Relaxed point defects in Cu2SiS3 (Cmc21)

Each is one defect in a periodic cell, named by the atoms that it adds and removes. Nearby atoms may have rearranged, and its site needn't be the most stable one. Unless it was free, the lattice is the bulk crystal's, which may come from another functional.

One S vacancy (Cu24S35Si12, charge -2), loosely relaxed in r2SCAN:
71
Lattice="-10.909 0 0 -5.4545 9.5271 0 0 0 -12.0862" pbc="T T T"
Cu -9.146 8.472 -12.052
Cu -7.244 5.258 -12.039
Cu -3.688 5.28 -12.022
Cu -12.693 8.455 -12.037
Cu -9.178 2.086 -11.926
Cu -1.775 2.084 -11.946
S -5.464 8.341 -10.109
S -5.467 2.158 -9.959
S -10.935 5.306 -9.96
S -7.243 5.131 -9.777
S -3.67 5.154 -9.762
S -12.682 8.351 -9.776
S -9.179 8.371 -9.792
S -9.22 1.894 -9.664
S -1.716 1.9 -9.691
Si -5.451 4.217 -9.173
Si -10.921 7.379 -9.208
Cu -7.258 7.282 -9.063
Si -10.929 0.735 -9.022
Cu -7.223 0.982 -8.995
Cu -3.695 1.006 -8.974
Cu -12.658 4.07 -8.959
Cu -9.162 4.081 -8.994
Cu -14.585 7.294 -8.962
S -10.955 7.34 -6.963
S -5.425 4.255 -6.945
S -7.168 7.784 -6.876
S -14.755 7.895 -6.802
Si -5.609 9.379 -6.75
S -7.215 1.228 -6.728
S -3.644 1.224 -6.705
S -12.667 4.233 -6.682
S -9.112 4.406 -6.738
Si -5.428 2.184 -6.163
Si -10.931 5.288 -6.179
Cu -3.699 5.66 -6.102
Cu -9.172 8.524 -6.08
Cu -1.292 1.798 -5.96
Cu -7.164 5.607 -6.037
Cu -12.735 8.542 -6.032
Cu -9.113 2.302 -5.87
S -5.461 2.222 -3.917
S -10.915 5.38 -3.929
S -5.46 8.548 -3.862
S -7.218 5.244 -3.769
S -3.687 5.253 -3.8
S -12.661 8.408 -3.757
S -9.16 8.412 -3.785
S -9.178 2.031 -3.65
S -1.726 2.031 -3.692
Si -5.441 4.287 -3.189
Si -10.901 7.437 -3.174
Si -10.917 0.946 -3.081
Cu -7.226 1.027 -2.964
Cu -3.662 1.039 -2.981
Cu -12.682 4.2 -2.988
Cu -9.124 4.211 -2.966
Cu -14.592 7.421 -3.002
Cu -7.223 7.414 -3.014
S -5.444 4.137 -0.927
S -10.902 7.292 -0.918
S -10.913 0.917 -0.841
S -7.249 7.4 -0.756
S -7.228 1.106 -0.689
S -3.698 1.112 -0.704
S -12.674 4.239 -0.707
S -9.171 4.233 -0.686
S -14.583 7.411 -0.747
Si -5.47 8.356 -0.173
Si -5.466 2.083 -0.121
Si -10.928 5.235 -0.122

One S vacancy (Cu24S35Si12, charge -1, atomic moments summing to 0.7 μB), loosely relaxed in r2SCAN:
71
Lattice="-10.909 0 0 -5.4545 9.5271 0 0 0 -12.0862" pbc="T T T"
Cu -9.171 2.17 -12.063
Cu -7.253 5.323 -12.012
Cu -3.705 5.328 -12.024
Cu -12.703 8.5 -12
Cu -9.184 8.527 -12.008
S -5.508 2.229 -9.991
S -10.962 5.391 -9.985
S -1.838 2.115 -9.861
S -5.502 8.66 -9.913
S -9.21 2.094 -9.81
S -7.227 5.287 -9.753
S -3.727 5.285 -9.76
S -12.709 8.429 -9.742
S -9.182 8.434 -9.749
Si -5.473 4.282 -9.195
Si -10.94 7.449 -9.189
Cu -9.14 4.229 -9.068
Cu -7.298 1.086 -9.035
Cu -3.712 1.104 -9.015
Si -10.998 1.24 -9
Cu -12.729 4.217 -9.006
Cu -7.215 7.44 -8.951
Cu -14.666 7.455 -8.963
S -5.451 4.16 -6.956
S -10.948 7.336 -6.944
S -7.248 1.133 -6.76
S -3.678 1.148 -6.754
S -9.174 4.341 -6.8
Cu -11.329 1.311 -6.671
S -12.653 4.169 -6.74
S -14.685 7.542 -6.704
S -7.212 7.504 -6.692
Si -5.444 2.082 -6.213
Si -10.971 5.269 -6.202
Cu -7.228 5.32 -5.981
Cu -3.631 5.342 -6.043
Cu -12.752 8.489 -5.983
Cu -9.161 8.507 -6.009
Si -5.514 8.646 -6.046
Cu -8.973 2.329 -5.877
S -10.944 5.352 -3.954
S -1.686 1.949 -3.941
S -5.454 2.172 -3.949
S -3.691 5.185 -3.75
S -5.451 8.438 -3.782
S -9.158 1.985 -3.688
S -7.232 5.195 -3.718
S -12.681 8.368 -3.713
S -9.157 8.378 -3.731
Si -5.453 4.22 -3.165
Si -10.91 7.402 -3.15
Si -10.934 0.983 -3.132
Cu -12.682 4.05 -3.052
Cu -7.193 1 -2.978
Cu -3.597 1.061 -3.039
Cu -9.169 4.18 -2.993
Cu -14.554 7.316 -2.894
Cu -7.264 7.341 -2.912
S -10.94 0.995 -0.898
S -5.466 4.171 -0.911
S -10.924 7.342 -0.901
S -3.733 1.134 -0.759
S -12.696 4.319 -0.776
S -7.242 1.131 -0.713
S -9.173 4.331 -0.722
S -7.244 7.498 -0.652
S -14.638 7.507 -0.638
Si -5.485 2.119 -0.142
Si -10.95 5.289 -0.137
Cu -1.835 2.163 -0.013
Si -5.497 8.495 -0.032

One Cu vacancy (Cu23S36Si12, charge -1), relaxed in r2SCAN:
71
Lattice="-10.909 0 0 -5.4545 9.5271 0 0 0 -12.0862" pbc="T T T"
Cu -9.14 8.503 -12.052
Cu -1.713 2.15 -12.027
Cu -7.256 5.26 -12.04
Cu -3.689 5.332 -12.041
Cu -12.705 8.549 -12.037
S -5.44 2.194 -9.986
S -10.918 5.382 -9.986
S -5.47 8.554 -9.985
S -9.151 2.04 -9.864
S -1.748 2.04 -9.763
S -7.216 5.209 -9.769
S -3.694 5.231 -9.777
S -12.665 8.409 -9.769
S -9.147 8.402 -9.783
Si -10.855 1.094 -9.213
Si -5.447 4.237 -9.206
Si -10.906 7.42 -9.205
Cu -7.242 1.062 -9.052
Cu -3.673 1.037 -9.02
Cu -12.67 4.2 -9.033
Cu -9.152 4.168 -9.046
Cu -14.591 7.398 -9.029
Cu -7.211 7.372 -9.032
S -5.44 4.155 -6.953
S -10.897 7.334 -6.953
S -10.9 0.98 -6.947
S -7.216 1.127 -6.774
S -3.693 1.133 -6.751
S -12.669 4.3 -6.762
S -9.15 4.305 -6.768
S -14.607 7.488 -6.758
S -7.214 7.469 -6.761
Si -5.464 2.102 -6.174
Si -10.912 5.28 -6.175
Si -5.465 8.463 -6.171
Cu -1.771 2.136 -5.981
Cu -9.146 2.151 -5.982
Cu -7.229 5.305 -5.983
Cu -3.689 5.33 -5.995
Cu -12.684 8.491 -5.988
Cu -9.141 8.502 -5.993
S -5.464 2.186 -3.931
S -10.914 5.371 -3.932
S -5.467 8.542 -3.931
S -9.146 2.048 -3.726
S -1.752 2.038 -3.724
S -7.213 5.211 -3.721
S -3.694 5.227 -3.736
S -12.666 8.398 -3.727
S -9.145 8.402 -3.732
Si -10.896 1.064 -3.11
Si -5.445 4.239 -3.14
Si -10.902 7.424 -3.139
Cu -3.677 1.037 -2.96
Cu -12.671 4.197 -2.972
Cu -14.591 7.389 -2.964
Cu -7.215 7.371 -2.964
Cu -7.204 1.021 -2.932
Cu -9.135 4.208 -2.925
S -10.869 0.983 -0.913
S -5.427 4.148 -0.911
S -10.924 7.359 -0.904
S -3.644 1.147 -0.696
S -7.234 1.175 -0.684
S -12.666 4.32 -0.711
S -9.174 4.253 -0.676
S -7.214 7.442 -0.699
S -14.608 7.489 -0.702
Si -5.457 2.069 -0.162
Si -10.879 5.28 -0.161
Si -5.471 8.479 -0.15

One Si vacancy (Cu24S36Si11, charge -4), relaxed in r2SCAN:
71
Lattice="-10.909 0 0 -5.4545 9.5271 0 0 0 -12.0862" pbc="T T T"
Si -5.453 8.401 -12.073
Cu -7.249 5.322 -12.008
Cu -3.683 5.329 -12.02
Cu -12.694 8.492 -12.016
Cu -9.13 8.504 -12.013
Cu -9.123 2.168 -11.894
Cu -1.821 2.159 -11.894
S -5.466 2.224 -10.013
S -10.927 5.339 -9.971
S -5.441 8.604 -10.031
S -3.704 5.282 -9.757
S -12.642 8.417 -9.753
S -9.199 1.971 -9.721
S -1.697 2.023 -9.717
S -7.23 5.262 -9.75
S -9.131 8.458 -9.748
Si -10.873 7.418 -9.254
Si -5.46 4.278 -9.247
Cu -7.277 1.112 -9.083
Cu -3.61 1.182 -9.073
Cu -12.73 4.11 -9.076
Cu -9.088 4.061 -9.061
Cu -7.139 7.446 -9.052
Cu -14.638 7.466 -9.049
S -5.453 4.142 -6.978
S -10.896 7.305 -6.985
S -10.914 0.953 -6.947
S -7.23 1.134 -6.777
S -3.699 1.142 -6.774
S -12.668 4.27 -6.766
S -9.155 4.277 -6.767
S -14.628 7.49 -6.751
S -7.184 7.484 -6.753
Si -5.47 2.081 -6.211
Si -10.916 5.254 -6.215
Si -5.457 8.587 -6.161
Cu -9.133 8.498 -6.05
Cu -9.221 2.096 -5.976
Cu -1.73 2.066 -5.973
Cu -7.245 5.321 -6.029
Cu -3.689 5.329 -6.04
Cu -12.693 8.487 -6.044
S -5.462 2.199 -3.94
S -10.915 5.37 -3.932
S -5.452 8.529 -3.89
S -7.211 5.212 -3.752
S -3.7 5.207 -3.764
S -12.649 8.388 -3.762
S -9.154 8.396 -3.764
S -9.161 2.039 -3.704
S -1.742 2.03 -3.702
Si -5.452 4.237 -3.147
Si -10.896 7.41 -3.143
Si -10.9 1.032 -3.047
Cu -7.212 1.018 -2.988
Cu -3.68 1.035 -2.98
Cu -12.668 4.198 -2.98
Cu -9.136 4.214 -2.967
Cu -14.569 7.376 -2.99
Cu -7.22 7.373 -2.987
S -10.903 0.958 -0.863
S -5.451 4.16 -0.911
S -10.895 7.335 -0.902
S -7.222 1.133 -0.732
S -3.692 1.141 -0.723
S -12.668 4.296 -0.725
S -9.158 4.292 -0.711
S -14.594 7.466 -0.743
S -7.213 7.466 -0.738
Si -5.465 2.091 -0.129
Si -10.918 5.26 -0.104

One Si vacancy (Cu24S36Si11, charge -3, atomic moments summing to 0.8 μB), relaxed in r2SCAN:
71
Lattice="-10.909 0 0 -5.4545 9.5271 0 0 0 -12.0862" pbc="T T T"
Si -5.458 8.378 -12.078
Cu -1.778 2.134 -11.957
Cu -7.241 5.317 -12.008
Cu -3.683 5.326 -12.02
Cu -12.696 8.481 -12.015
Cu -9.133 8.496 -12.017
Cu -9.137 2.145 -11.94
S -5.462 2.184 -9.975
S -10.921 5.377 -9.973
S -5.45 8.604 -10.033
S -9.231 2.039 -9.761
S -1.673 2.072 -9.776
S -3.697 5.255 -9.757
S -12.667 8.416 -9.751
S -9.128 8.444 -9.752
S -7.208 5.25 -9.749
Si -5.452 4.257 -9.212
Si -10.887 7.443 -9.233
Cu -7.322 1.128 -9.082
Cu -3.563 1.175 -9.081
Cu -12.718 4.13 -9.065
Cu -9.088 4.112 -9.065
Cu -14.661 7.443 -9.051
Cu -7.138 7.439 -9.044
S -5.452 4.146 -6.962
S -10.899 7.318 -6.974
S -10.915 0.954 -6.947
S -7.238 1.14 -6.775
S -3.695 1.143 -6.773
S -12.668 4.272 -6.755
S -9.153 4.286 -6.759
S -14.628 7.489 -6.754
S -7.189 7.485 -6.752
Si -5.471 2.082 -6.206
Si -10.916 5.26 -6.208
Si -5.459 8.581 -6.166
Cu -9.227 2.104 -5.972
Cu -1.727 2.066 -5.967
Cu -7.244 5.327 -6.015
Cu -3.688 5.333 -6.026
Cu -12.7 8.491 -6.038
Cu -9.132 8.5 -6.041
S -5.461 2.188 -3.941
S -10.914 5.368 -3.936
S -5.453 8.525 -3.898
S -3.699 5.207 -3.754
S -12.655 8.391 -3.758
S -9.152 8.399 -3.759
S -9.159 2.04 -3.703
S -1.747 2.03 -3.699
S -7.209 5.207 -3.743
Si -10.898 7.413 -3.152
Si -10.9 1.028 -3.076
Si -5.449 4.231 -3.148
Cu -7.217 1.018 -2.979
Cu -3.679 1.033 -2.97
Cu -12.667 4.196 -2.981
Cu -9.135 4.213 -2.965
Cu -14.572 7.377 -2.988
Cu -7.219 7.37 -2.989
S -10.897 0.934 -0.886
S -5.446 4.149 -0.903
S -10.898 7.337 -0.907
S -7.221 1.125 -0.717
S -3.69 1.135 -0.709
S -12.665 4.302 -0.724
S -9.155 4.3 -0.708
S -14.594 7.459 -0.739
S -7.222 7.457 -0.739
Si -5.463 2.087 -0.123
Si -10.915 5.272 -0.115

One interstitial S atom (Cu24S37Si12, charge -2), loosely relaxed in r2SCAN:
73
Lattice="-10.909 0 0 -5.4545 9.5271 0 0 0 -12.0862" pbc="T T T"
Cu -3.745 5.325 -12.056
Cu -9.076 8.507 -12.084
Si -5.54 8.5 -12.079
Cu -7.283 5.274 -12.019
Cu -12.747 8.468 -12.038
Cu -2.165 2.541 -11.553
S -1.313 0.505 -11.203
S -5.559 2.153 -10.004
S -10.863 5.423 -9.976
S -9.292 1.966 -9.849
S -7.257 5.161 -9.762
S -3.736 5.164 -9.809
S -5.15 8.233 -9.76
S -12.579 8.383 -9.771
S -9.038 8.442 -9.765
Si -11.137 0.91 -9.439
S -1.865 2.419 -9.256
Si -5.482 4.197 -9.21
Si -10.79 7.471 -9.188
Cu -7.344 1.023 -9.087
Cu -9.172 4.098 -9.074
Cu -3.723 1.105 -9.037
Cu -7.099 7.311 -9.012
Cu -14.295 7.209 -8.878
Cu -12.65 4.624 -8.84
S -10.944 0.885 -7.043
S -5.443 4.118 -6.962
S -10.859 7.367 -6.933
S -7.232 1.103 -6.811
S -9.171 4.336 -6.81
S -3.728 1.105 -6.735
S -14.537 7.417 -6.659
S -7.203 7.425 -6.748
S -12.667 4.367 -6.608
Cu -9.221 2.138 -6.214
Si -5.486 2.069 -6.181
Si -5.429 8.424 -6.217
Cu -1.759 2.096 -6.054
Si -10.891 5.326 -6.136
Cu -7.23 5.259 -6.026
Cu -12.65 8.509 -5.958
Cu -9.104 8.492 -5.966
Cu -3.761 5.283 -5.912
S -9.053 2.118 -3.971
S -5.394 8.528 -4.022
S -5.432 2.187 -3.938
S -10.872 5.4 -3.89
S -1.672 2.041 -3.802
S -7.19 5.213 -3.771
S -3.677 5.206 -3.667
S -12.637 8.395 -3.7
S -9.1 8.424 -3.706
Si -10.751 1.075 -3.322
Si -5.45 4.232 -3.138
Si -10.858 7.45 -3.117
Cu -7.223 1.059 -3.027
Cu -3.589 1.081 -2.991
Cu -12.618 4.152 -2.968
Cu -9.101 4.196 -3.002
Cu -7.133 7.371 -3.03
Cu -14.569 7.381 -2.915
S -10.539 0.853 -1.29
S -5.508 4.157 -0.907
S -10.894 7.372 -0.885
S -7.284 1.106 -0.754
S -7.191 7.368 -0.786
S -3.775 1.213 -0.739
S -12.692 4.339 -0.706
S -9.188 4.308 -0.744
S -14.655 7.464 -0.661
Si -5.556 2.094 -0.171
Si -10.925 5.307 -0.129
Cu -9.189 2.165 -0.002

One interstitial S atom (Cu24S37Si12, charge -1, atomic moments summing to 0.8 μB), loosely relaxed in r2SCAN:
73
Lattice="-10.909 0 0 -5.4545 9.5271 0 0 0 -12.0862" pbc="T T T"
Cu -3.717 5.334 -12.083
Cu -9.102 8.493 -12.072
Cu -7.252 5.302 -12.02
Cu -12.734 8.484 -12.04
Cu -2.113 2.42 -11.655
S -1.359 0.427 -11.062
S -5.528 2.152 -10.004
S -10.886 5.422 -9.968
S -9.27 1.976 -9.848
S -7.268 5.159 -9.766
S -3.76 5.165 -9.842
S -5.141 8.217 -9.77
S -12.592 8.392 -9.773
S -9.064 8.438 -9.747
Si -11.074 0.911 -9.381
S -1.828 2.478 -9.37
Si -5.499 4.194 -9.207
Si -10.815 7.465 -9.176
Cu -7.318 1.031 -9.08
Cu -9.186 4.113 -9.066
Cu -3.663 1.136 -9.015
Cu -7.107 7.305 -9.012
Cu -14.286 7.171 -8.898
Cu -12.719 4.629 -8.818
S -10.957 0.91 -7.042
S -5.447 4.128 -6.965
S -10.872 7.358 -6.928
S -7.231 1.107 -6.807
S -9.17 4.326 -6.804
S -3.716 1.111 -6.739
S -14.553 7.439 -6.681
S -7.213 7.429 -6.748
S -12.68 4.36 -6.61
Cu -9.218 2.137 -6.179
Si -5.483 2.077 -6.187
Si -5.447 8.43 -6.217
Si -10.891 5.316 -6.136
Cu -1.765 2.113 -6.043
Cu -7.234 5.26 -6.017
Cu -12.66 8.507 -5.961
Cu -9.117 8.493 -5.971
Cu -3.769 5.308 -5.925
S -5.4 8.528 -4.014
S -9.063 2.101 -3.934
S -5.433 2.183 -3.946
S -10.869 5.391 -3.897
S -1.675 2.042 -3.794
S -7.189 5.209 -3.763
S -3.676 5.211 -3.68
S -12.638 8.392 -3.706
S -9.101 8.414 -3.712
Si -10.767 1.066 -3.3
Si -5.443 4.229 -3.148
Si -10.861 7.443 -3.126
Cu -7.22 1.052 -3.026
Cu -3.592 1.074 -3.014
Cu -12.625 4.162 -2.984
Cu -9.098 4.19 -2.994
Cu -7.143 7.367 -3.023
Cu -14.568 7.382 -2.93
S -10.636 0.899 -1.227
S -5.486 4.158 -0.912
S -10.902 7.361 -0.888
S -7.265 1.114 -0.755
S -3.755 1.189 -0.76
S -7.191 7.402 -0.78
S -12.677 4.325 -0.715
S -9.167 4.316 -0.734
S -14.638 7.48 -0.679
Si -5.534 2.102 -0.167
Si -10.911 5.304 -0.121
Cu -9.184 2.161 -0.004
Si -5.516 8.513 -0.02

One interstitial Cu atom (Cu25S36Si12, charge +1), relaxed in r2SCAN:
73
Lattice="-10.909 0 0 -5.4545 9.5271 0 0 0 -12.0862" pbc="T T T"
Cu -1.742 2.055 -12.064
Cu -9.115 2.154 -12.052
Cu -7.174 5.364 -11.993
Cu -12.667 8.432 -12.037
Cu -9.138 8.5 -12.036
Cu -4.362 5.566 -11.881
Cu -2.54 4.113 -10.952
S -5.478 2.184 -9.981
S -10.862 5.404 -10.019
S -5.465 8.534 -9.977
S -9.152 2.043 -9.792
S -1.778 1.999 -9.76
S -12.652 8.401 -9.784
S -9.136 8.419 -9.778
S -7.293 5.212 -9.744
S -3.847 5.313 -9.698
Si -10.881 1.038 -9.185
Si -5.558 4.206 -9.159
Si -10.886 7.442 -9.183
Cu -7.225 1.022 -9.018
Cu -3.731 1.029 -8.989
Cu -9.196 4.177 -8.985
Cu -7.221 7.375 -9.017
Cu -14.558 7.496 -8.981
Cu -12.161 4.002 -8.842
S -10.898 0.98 -6.951
S -5.481 4.135 -6.936
S -10.901 7.334 -6.948
S -7.23 1.102 -6.759
S -7.221 7.472 -6.758
S -3.7 1.128 -6.742
S -12.675 4.299 -6.714
S -9.15 4.297 -6.735
S -14.603 7.489 -6.738
Si -5.48 2.08 -6.168
Si -10.905 5.286 -6.159
Si -5.47 8.451 -6.169
Cu -9.144 2.139 -5.989
Cu -1.776 2.115 -5.987
Cu -7.241 5.316 -5.986
Cu -3.737 5.332 -6.022
Cu -12.68 8.479 -5.973
Cu -9.146 8.498 -5.995
S -5.469 2.177 -3.934
S -10.899 5.367 -3.928
S -5.464 8.532 -3.931
S -3.709 5.231 -3.756
S -9.144 2.047 -3.735
S -1.765 2.016 -3.734
S -7.221 5.227 -3.737
S -12.666 8.389 -3.72
S -9.14 8.404 -3.74
Si -10.897 1.059 -3.169
Si -5.462 4.234 -3.19
Si -10.891 7.423 -3.16
Cu -12.703 4.19 -3.109
Cu -7.222 1.017 -2.981
Cu -3.686 1.03 -2.973
Cu -9.122 4.204 -2.976
Cu -14.585 7.381 -2.987
Cu -7.222 7.375 -2.978
S -5.525 4.082 -0.959
S -10.863 0.984 -0.918
S -10.865 7.324 -0.92
S -12.511 4.256 -0.838
S -7.224 1.059 -0.716
S -3.691 1.118 -0.713
S -9.037 4.306 -0.719
S -14.606 7.481 -0.725
S -7.209 7.494 -0.72
Si -10.8 5.272 -0.184
Si -5.48 2.054 -0.142
Si -5.452 8.472 -0.14

One interstitial Si atom (Cu24S36Si13, charge +2), loosely relaxed in r2SCAN:
73
Lattice="-10.909 0 0 -5.4545 9.5271 0 0 0 -12.0862" pbc="T T T"
Cu -9.092 2.159 -12.021
Cu -7.237 5.315 -12.023
Cu -9.151 8.444 -12.019
Cu -12.663 8.505 -12.022
Si -3.165 3.416 -11.06
S -10.949 5.359 -9.952
S -5.464 8.515 -9.963
S -5.55 2.177 -9.92
S -1.701 1.953 -9.788
S -9.124 2.061 -9.769
S -7.268 5.24 -9.768
S -12.654 8.407 -9.776
S -9.151 8.405 -9.762
S -3.795 5.358 -9.718
Si -10.901 7.43 -9.153
Si -10.786 0.996 -9.127
Cu -12.809 4.143 -9.057
Si -5.568 4.237 -9.116
Cu -7.259 1.003 -8.966
Cu -3.711 1.081 -9.033
Cu -9.168 4.216 -8.993
Cu -7.227 7.386 -8.998
Cu -14.57 7.537 -8.949
S -10.883 0.973 -6.921
S -5.464 4.169 -6.919
S -10.912 7.338 -6.93
S -3.691 1.133 -6.762
S -12.687 4.284 -6.783
S -7.228 1.115 -6.725
S -9.159 4.297 -6.742
S -14.594 7.48 -6.718
S -7.223 7.478 -6.748
Si -5.465 2.089 -6.17
Si -10.925 5.273 -6.182
Si -5.466 8.438 -6.15
Cu -1.775 2.134 -5.986
Cu -9.146 2.153 -5.972
Cu -7.258 5.327 -5.981
Cu -3.689 5.32 -5.994
Cu -12.682 8.489 -5.958
Cu -9.15 8.508 -5.993
S -5.473 2.189 -3.94
S -10.935 5.347 -3.936
S -5.467 8.53 -3.923
S -1.755 2.022 -3.726
S -9.132 2.055 -3.723
S -7.24 5.234 -3.732
S -3.708 5.23 -3.737
S -12.668 8.397 -3.71
S -9.148 8.378 -3.74
Si -10.881 1.057 -3.18
Si -5.478 4.248 -3.198
Si -10.908 7.405 -3.166
Cu -7.212 1.021 -2.97
Cu -3.693 1.016 -3.039
Cu -12.718 4.175 -3.045
Cu -9.144 4.212 -2.975
Cu -14.586 7.386 -3.005
Cu -7.222 7.377 -2.967
S -5.503 4.158 -0.95
S -10.807 0.956 -0.925
S -10.918 7.322 -0.902
S -3.731 1.031 -0.782
S -7.191 1.129 -0.707
S -12.646 4.308 -0.74
S -9.147 4.3 -0.711
S -14.576 7.533 -0.745
S -7.209 7.472 -0.707
Cu -1.739 1.946 -0.126
Si -5.442 2.109 -0.109
Si -10.858 5.314 -0.086
Si -5.455 8.445 -0.13
Cu -3.778 5.437 -0.031

One interstitial Si atom (Cu24S36Si13, charge +1, atomic moments summing to 0.7 μB), loosely relaxed in r2SCAN:
73
Lattice="-10.909 0 0 -5.4545 9.5271 0 0 0 -12.0862" pbc="T T T"
Cu -9.029 2.149 -12.014
Cu -7.249 5.312 -12.046
Cu -9.131 8.417 -12.023
Cu -12.612 8.604 -12.034
Si -3.297 3.37 -11.095
S -10.983 5.346 -9.976
S -5.455 8.465 -9.967
S -1.694 1.918 -9.767
S -9.139 2.017 -9.757
S -5.611 2.107 -9.761
S -7.304 5.202 -9.785
S -12.66 8.387 -9.785
S -9.167 8.397 -9.767
S -3.861 5.318 -9.738
Si -10.912 7.41 -9.17
Si -10.809 0.951 -9.12
Cu -12.812 4.128 -9.101
Si -5.615 4.177 -9.108
Cu -3.701 1.078 -9.008
Cu -9.21 4.186 -9.022
Cu -7.249 7.356 -9.031
Cu -14.56 7.503 -8.962
Cu -7.326 0.937 -8.882
S -10.879 0.963 -6.899
S -5.486 4.163 -6.915
S -10.916 7.326 -6.94
S -12.699 4.274 -6.808
S -9.192 4.278 -6.767
S -7.219 7.485 -6.776
S -7.238 1.102 -6.651
S -3.699 1.132 -6.734
S -14.596 7.483 -6.731
Si -10.947 5.264 -6.192
Si -5.47 2.093 -6.137
Si -5.467 8.439 -6.146
Cu -1.774 2.133 -5.987
Cu -7.296 5.326 -6.044
Cu -3.694 5.318 -6.049
Cu -9.151 8.495 -6.01
Cu -9.154 2.155 -5.941
Cu -12.683 8.461 -5.939
S -5.445 2.236 -3.925
S -10.95 5.351 -3.944
S -5.466 8.541 -3.918
S -7.271 5.26 -3.803
S -3.712 5.273 -3.797
S -9.149 8.379 -3.757
S -9.098 2.046 -3.694
S -1.735 2.038 -3.73
S -12.657 8.438 -3.688
Si -10.866 1.073 -3.162
Si -5.493 4.321 -3.226
Si -10.908 7.414 -3.169
Cu -12.747 4.199 -3.053
Cu -3.668 1.021 -3.045
Cu -9.144 4.22 -2.985
Cu -14.577 7.404 -3
Cu -7.224 7.379 -2.979
Cu -7.14 1.059 -2.887
S -5.499 4.26 -1.047
S -10.79 0.969 -0.909
S -10.909 7.321 -0.91
S -3.667 0.984 -0.802
S -12.681 4.298 -0.766
S -9.169 4.295 -0.717
S -7.178 7.471 -0.723
S -14.528 7.576 -0.737
S -7.047 1.245 -0.637
Cu -1.736 1.929 -0.057
Si -10.896 5.299 -0.114
Si -5.43 8.447 -0.129
Si -5.238 2.242 -0.009
Cu -3.766 5.463 -0.044

S in place of one Cu atom (Cu23S37Si12, charge +1), loosely relaxed in r2SCAN:
72
Lattice="-10.909 0 0 -5.4545 9.5271 0 0 0 -12.0862" pbc="T T T"
Cu -1.748 2.145 -12.07
Cu -3.714 5.311 -12.056
Cu -9.141 8.499 -12.051
Cu -7.189 5.349 -12.038
Cu -12.72 8.427 -12.038
S -8.708 2.379 -11.411
S -5.431 2.186 -9.988
S -10.91 5.366 -9.988
S -5.419 8.559 -10.025
S -1.735 2.065 -9.813
S -3.686 5.228 -9.795
S -7.182 5.257 -9.783
S -12.661 8.371 -9.781
S -9.134 8.404 -9.794
S -9.071 2.083 -9.427
Si -10.977 1.005 -9.158
Si -5.433 4.247 -9.195
Si -10.88 7.417 -9.193
Cu -7.066 0.94 -8.96
Cu -3.659 1.037 -9.037
Cu -12.674 4.21 -9.034
Cu -9.1 4.348 -8.963
Cu -14.588 7.383 -9.018
Cu -7.184 7.418 -9.043
S -5.454 4.155 -6.956
S -10.896 7.341 -6.955
S -10.917 0.965 -6.946
S -3.695 1.125 -6.774
S -12.68 4.304 -6.779
S -14.603 7.478 -6.763
S -7.229 7.462 -6.78
S -7.208 1.099 -6.721
S -9.154 4.327 -6.721
Si -5.451 2.103 -6.173
Si -10.94 5.293 -6.174
Si -5.473 8.422 -6.179
Cu -1.788 2.147 -6.026
Cu -9.152 2.152 -6.034
Cu -7.223 5.318 -5.973
Cu -3.697 5.323 -6.004
Cu -12.686 8.463 -5.978
Cu -9.143 8.502 -5.998
S -5.484 8.517 -3.959
S -5.478 2.176 -3.933
S -10.948 5.369 -3.933
S -9.18 2.024 -3.777
S -1.78 2.055 -3.78
S -7.233 5.199 -3.723
S -3.709 5.213 -3.747
S -12.693 8.385 -3.728
S -9.163 8.4 -3.743
Si -10.955 1.036 -3.182
Si -5.46 4.228 -3.162
Si -10.915 7.423 -3.156
Cu -7.286 1.011 -2.988
Cu -3.675 1.038 -3.003
Cu -12.689 4.195 -2.984
Cu -9.18 4.162 -3.007
Cu -14.609 7.368 -2.992
Cu -7.238 7.364 -3.001
S -10.97 0.95 -1.011
S -5.461 4.123 -0.917
S -10.918 7.366 -0.906
S -7.123 0.992 -0.755
S -9.137 4.497 -0.811
S -3.65 1.119 -0.738
S -12.676 4.311 -0.725
S -14.628 7.46 -0.733
S -7.232 7.47 -0.738
Si -10.942 5.324 -0.152
Si -5.481 8.475 -0.213
Si -5.405 2.077 -0.143

Cu in place of one S atom (Cu25S35Si12, charge +1), relaxed in r2SCAN:
72
Lattice="-10.909 0 0 -5.4545 9.5271 0 0 0 -12.0862" pbc="T T T"
Cu -7.191 5.348 -12.082
Cu -1.777 2.131 -12.004
Cu -3.694 5.318 -12.035
Cu -12.711 8.418 -12.03
Cu -9.159 8.502 -12.03
S -5.435 2.197 -9.977
S -10.959 5.369 -9.955
S -5.477 8.564 -9.992
S -1.727 2.034 -9.762
Cu -8.843 2.221 -9.796
S -7.188 5.184 -9.832
S -3.698 5.229 -9.776
S -12.715 8.38 -9.772
S -9.178 8.396 -9.774
Si -10.761 1.152 -9.26
Si -5.427 4.241 -9.159
Si -10.932 7.423 -9.168
Cu -3.673 1.046 -9.018
Cu -12.704 4.173 -9.021
Cu -14.656 7.384 -9.012
Cu -7.255 7.361 -9.043
Cu -6.871 0.879 -8.916
Cu -9.104 4.581 -8.91
S -10.925 0.968 -6.98
S -5.46 4.161 -6.936
S -10.91 7.329 -6.932
S -3.707 1.126 -6.75
S -12.692 4.288 -6.756
S -14.605 7.478 -6.755
S -7.225 7.458 -6.777
S -7.243 1.124 -6.746
S -9.163 4.281 -6.721
Si -5.469 2.102 -6.162
Si -10.949 5.268 -6.162
Si -5.47 8.455 -6.198
Cu -9.208 2.108 -6
Cu -1.78 2.127 -5.991
Cu -7.243 5.317 -5.968
Cu -3.701 5.328 -5.989
Cu -12.698 8.481 -5.971
Cu -9.141 8.493 -5.994
S -5.472 8.533 -3.95
S -5.476 2.18 -3.926
S -10.923 5.359 -3.926
S -9.154 2.046 -3.731
S -1.768 2.042 -3.732
S -7.229 5.213 -3.713
S -3.699 5.221 -3.734
S -12.674 8.398 -3.717
S -9.154 8.399 -3.734
Si -10.917 1.052 -3.171
Si -5.454 4.239 -3.164
Si -10.908 7.416 -3.155
Cu -3.68 1.033 -2.976
Cu -12.678 4.196 -2.977
Cu -14.599 7.384 -2.993
Cu -7.224 7.377 -2.988
Cu -7.237 1.022 -2.943
Cu -9.136 4.196 -2.935
S -10.929 0.966 -0.916
S -5.439 4.146 -0.919
S -10.902 7.327 -0.904
S -7.214 1.073 -0.66
S -3.692 1.126 -0.712
S -12.681 4.285 -0.714
S -9.141 4.338 -0.661
S -14.62 7.461 -0.732
S -7.229 7.492 -0.725
Cu -9.107 2.169 -0.233
Si -5.449 2.104 -0.148
Si -10.948 5.285 -0.127
Si -5.462 8.438 -0.115
